Relaxed surfaces of MnZn3Ni4 (I4/mmm)

Miller indices refer to the conventional cell with roughly a = 5.4 Å, c = 6.4 Å. A slab's termination, or an adsorbate's site, needn't be the most stable one. Unless it was free, the lattice is the bulk crystal's, which may come from another functional.

A (101) slab (3 Mn, 12 Ni and 9 Zn atoms, net moment 14.3 μB), relaxed in r2SCAN with the first 12 atoms held:
24
Lattice="4.9911 0 0 2.0465 4.5523 0 0 0 24.6166" pbc="T T F"
Mn 6.97 4.509 5.733
Zn 3.409 2.205 5.781
Ni 5.905 2.254 6.033
Ni 4.478 4.462 6.033
Ni 3.912 0.902 7.909
Ni 2.427 3.199 7.909
Zn 1.401 0.907 7.989
Zn 4.907 3.174 8.019
Mn 2.945 1.905 10.025
Ni 5.44 1.905 10.025
Ni 3.968 4.181 10.025
Zn 6.463 4.181 10.025
Zn 0.899 0.582 12.106
Ni 3.4 0.568 12.072
Ni 1.912 2.868 12.072
Zn 4.406 2.85 12.119
Zn 2.409 1.558 14.094
Ni 4.884 1.524 14.19
Ni 3.393 3.83 14.19
Mn 5.901 3.817 14.172
Ni 2.827 0.28 16.107
Ni 1.414 2.463 16.107
Zn 0.324 0.21 16.325
Zn 3.926 2.539 16.303

A (101) slab (3 Mn, 12 Ni and 9 Zn atoms, net moment 14.3 μB), relaxed in r2SCAN with the first 12 atoms held:
24
Lattice="4.9911 0 0 2.0465 4.5523 0 0 0 24.6166" pbc="T T F"
Zn 0.321 0.207 5.801
Zn 3.913 2.531 5.821
Ni 2.821 0.267 6.002
Ni 1.4 2.464 6.002
Ni 4.875 1.523 7.941
Ni 3.388 3.822 7.941
Mn 5.893 3.812 7.94
Zn 2.396 1.55 8.005
Zn 0.898 0.581 10.025
Ni 3.394 0.581 10.025
Ni 1.921 2.857 10.025
Zn 4.417 2.857 10.025
Mn 2.954 1.911 12.136
Ni 5.451 1.898 12.055
Ni 3.966 4.193 12.055
Zn 6.464 4.181 12.12
Zn 1.374 0.889 14.116
Zn 4.879 3.156 14.065
Ni 3.889 0.885 14.235
Ni 2.402 3.185 14.235
Ni 5.85 2.234 16.068
Ni 4.436 4.419 16.068
Zn 3.355 2.17 16.353
Mn 6.931 4.483 16.409

A (101) slab with H added as an adsorbate (1 H, 9 Mn, 36 Ni and 27 Zn atoms, net moment 42.3 μB), relaxed in r2SCAN with the first 36 atoms held:
73
Lattice="7.0377 4.5523 0 -0.8981 9.1046 0 0 0 24.6166" pbc="T T F"
Mn 1.979 4.509 5.733
Mn 6.97 4.509 5.733
Mn 4.025 9.061 5.733
Zn 3.409 2.205 5.781
Zn 0.464 6.757 5.781
Zn 5.455 6.757 5.781
Ni 0.914 2.254 6.033
Ni 4.478 4.462 6.033
Ni 2.961 6.807 6.033
Ni 1.533 9.014 6.033
Ni 6.524 9.014 6.033
Ni 5.007 11.359 6.033
Ni 2.427 3.199 7.909
Ni 0.968 5.454 7.909
Ni 5.959 5.454 7.909
Ni -0.518 7.751 7.909
Ni 4.473 7.751 7.909
Ni 3.014 10.006 7.909
Zn 1.401 0.907 7.989
Zn -0.084 3.174 8.019
Zn 4.907 3.174 8.019
Zn 3.448 5.459 7.989
Zn 1.962 7.726 8.019
Zn 5.495 10.011 7.989
Ni 0.449 1.905 10.025
Mn 2.945 1.905 10.025
Zn 1.472 4.181 10.025
Ni 3.968 4.181 10.025
Zn 6.463 4.181 10.025
Mn 0 6.457 10.025
Ni 2.496 6.457 10.025
Mn 4.991 6.457 10.025
Ni 1.023 8.733 10.025
Zn 3.519 8.733 10.025
Ni 6.014 8.733 10.025
Ni 4.542 11.009 10.025
Ni 1.914 2.874 12.077
Zn 4.41 2.854 12.114
Ni 0.458 5.121 12.077
Zn 2.948 5.141 12.104
Ni 5.453 5.12 12.077
Zn 1.465 7.404 12.119
Ni 3.96 7.424 12.077
Zn 6.458 7.404 12.114
Zn 0.009 9.686 12.104
Ni 2.506 9.672 12.077
Zn 4.998 9.69 12.099
Ni 6.007 11.975 12.077
Zn 2.409 1.559 14.089
Zn -0.54 6.108 14.095
Zn 4.457 6.11 14.089
Ni -0.105 1.523 14.179
Mn 0.908 3.819 14.179
Ni 3.393 3.832 14.179
Ni 1.934 6.078 14.197
Ni 0.447 8.376 14.197
Mn 2.957 8.37 14.179
Ni 5.444 8.384 14.182
Ni 3.99 10.632 14.182
Mn 5.004 12.919 14.179
Ni 1.441 2.487 16.105
Ni 4.905 4.847 16.105
Ni 3.496 7.024 16.107
Ni 1.951 9.413 16.107
Ni -0.1 4.873 16.151
Ni 5.553 11.568 16.151
Zn 0.348 0.236 16.316
Zn 2.404 4.773 16.316
Zn 1.034 7.126 16.322
Zn 6.004 7.118 16.294
Zn 4.435 9.326 16.317
Zn 3.065 11.663 16.294
H -0.5 6.133 17.155

A (101) slab with S added as an adsorbate (9 Mn, 36 Ni, 1 S and 27 Zn atoms, net moment 43.1 μB), relaxed in r2SCAN with the first 36 atoms held:
73
Lattice="7.0377 4.5523 0 -0.8981 9.1046 0 0 0 24.6166" pbc="T T F"
Zn 0.321 0.207 5.801
Zn 3.913 2.531 5.821
Zn 2.367 4.76 5.801
Zn 0.968 7.083 5.821
Zn 5.959 7.083 5.821
Zn 4.414 9.312 5.801
Ni 1.4 2.464 6.002
Ni -0.123 4.819 6.002
Ni 4.868 4.819 6.002
Ni 3.447 7.016 6.002
Ni 1.923 9.371 6.002
Ni 5.493 11.568 6.002
Ni -0.116 1.523 7.941
Mn 0.902 3.812 7.94
Ni 3.388 3.822 7.941
Mn 5.893 3.812 7.94
Ni 1.931 6.075 7.941
Ni 0.443 8.374 7.941
Mn 2.949 8.364 7.94
Ni 5.434 8.374 7.941
Ni 3.977 10.627 7.941
Zn 2.396 1.55 8.005
Zn -0.548 6.102 8.005
Zn 4.443 6.102 8.005
Zn 0.898 0.581 10.025
Ni 1.921 2.857 10.025
Zn 4.417 2.857 10.025
Ni 0.449 5.133 10.025
Zn 2.945 5.133 10.025
Ni 5.44 5.133 10.025
Zn 1.472 7.409 10.025
Ni 3.968 7.409 10.025
Zn 6.463 7.409 10.025
Ni 2.496 9.685 10.025
Zn 4.991 9.685 10.025
Ni 6.014 11.962 10.025
Ni 3.967 4.186 12.049
Ni 2.5 6.455 12.049
Ni 0.446 1.913 12.06
Mn 2.944 1.909 12.137
Zn 1.472 4.181 12.131
Zn 6.463 4.182 12.12
Mn 0.004 6.454 12.137
Mn 4.99 6.456 12.131
Ni 1.017 8.737 12.053
Zn 3.52 8.732 12.12
Ni 6.021 8.726 12.06
Ni 4.543 11.002 12.053
Zn 1.338 0.875 14.083
Zn -0.123 3.149 14.127
Zn 4.857 3.144 14.067
Zn 3.384 5.417 14.093
Zn 1.914 7.693 14.066
Zn 5.439 9.966 14.083
Ni 5.908 5.434 14.237
Ni -0.569 7.718 14.23
Ni 4.434 7.712 14.238
Ni 2.963 9.973 14.23
Ni 2.375 3.17 14.261
Ni 0.92 5.419 14.261
Ni 1.41 8.973 16.045
Ni 4.919 11.264 16.045
Ni 0.868 2.083 16.129
Ni 4.339 4.401 16.055
Ni 2.848 6.705 16.055
Ni 6.349 9.042 16.129
Zn 0.392 6.733 16.342
Zn 2.458 11.253 16.342
Zn 5.307 6.661 16.368
Mn 3.867 8.981 16.404
Mn 5.934 13.502 16.404
Mn 1.853 4.427 16.523
S 0.062 3.269 17.758

A (101) slab (9 Mn, 36 Ni and 27 Zn atoms, net moment 42.8 μB), relaxed in r2SCAN with the first 36 atoms held:
72
Lattice="7.0377 4.5523 0 -0.8981 9.1046 0 0 0 24.6166" pbc="T T F"
Zn 0.321 0.207 5.801
Zn 3.913 2.531 5.821
Zn 2.367 4.76 5.801
Zn 0.968 7.083 5.821
Zn 5.959 7.083 5.821
Zn 4.414 9.312 5.801
Ni 1.4 2.464 6.002
Ni -0.123 4.819 6.002
Ni 4.868 4.819 6.002
Ni 3.447 7.016 6.002
Ni 1.923 9.371 6.002
Ni 5.493 11.568 6.002
Ni -0.116 1.523 7.941
Mn 0.902 3.812 7.94
Ni 3.388 3.822 7.941
Mn 5.893 3.812 7.94
Ni 1.931 6.075 7.941
Ni 0.443 8.374 7.941
Mn 2.949 8.364 7.94
Ni 5.434 8.374 7.941
Ni 3.977 10.627 7.941
Zn 2.396 1.55 8.005
Zn -0.548 6.102 8.005
Zn 4.443 6.102 8.005
Zn 0.898 0.581 10.025
Ni 1.921 2.857 10.025
Zn 4.417 2.857 10.025
Ni 0.449 5.133 10.025
Zn 2.945 5.133 10.025
Ni 5.44 5.133 10.025
Zn 1.472 7.409 10.025
Ni 3.968 7.409 10.025
Zn 6.463 7.409 10.025
Ni 2.496 9.685 10.025
Zn 4.991 9.685 10.025
Ni 6.014 11.962 10.025
Ni 0.447 1.894 12.057
Mn 2.942 1.903 12.135
Zn 1.462 4.174 12.122
Ni 3.956 4.185 12.056
Zn 6.453 4.174 12.12
Ni 2.494 6.445 12.056
Mn -0.002 6.455 12.135
Mn 4.989 6.455 12.134
Ni 1.011 8.737 12.056
Zn 3.509 8.727 12.12
Ni 6.003 8.736 12.057
Ni 4.541 10.997 12.056
Zn 1.357 0.879 14.11
Zn -0.126 3.147 14.075
Zn 4.864 3.147 14.07
Zn 3.403 5.43 14.111
Zn 1.92 7.698 14.07
Zn 5.451 9.982 14.11
Ni 2.386 3.174 14.236
Ni 0.929 5.427 14.236
Ni 5.919 5.428 14.235
Ni -0.558 7.726 14.234
Ni 4.433 7.725 14.235
Ni 2.975 9.98 14.234
Ni 0.839 2.206 16.069
Ni 4.404 4.409 16.067
Ni 2.882 6.761 16.067
Ni 1.459 8.962 16.066
Ni 6.449 8.965 16.069
Ni 4.929 11.313 16.066
Zn 3.334 2.156 16.352
Mn 1.906 4.462 16.415
Mn 6.898 4.461 16.409
Zn 0.389 6.709 16.352
Zn 5.38 6.708 16.352
Mn 3.952 9.014 16.409
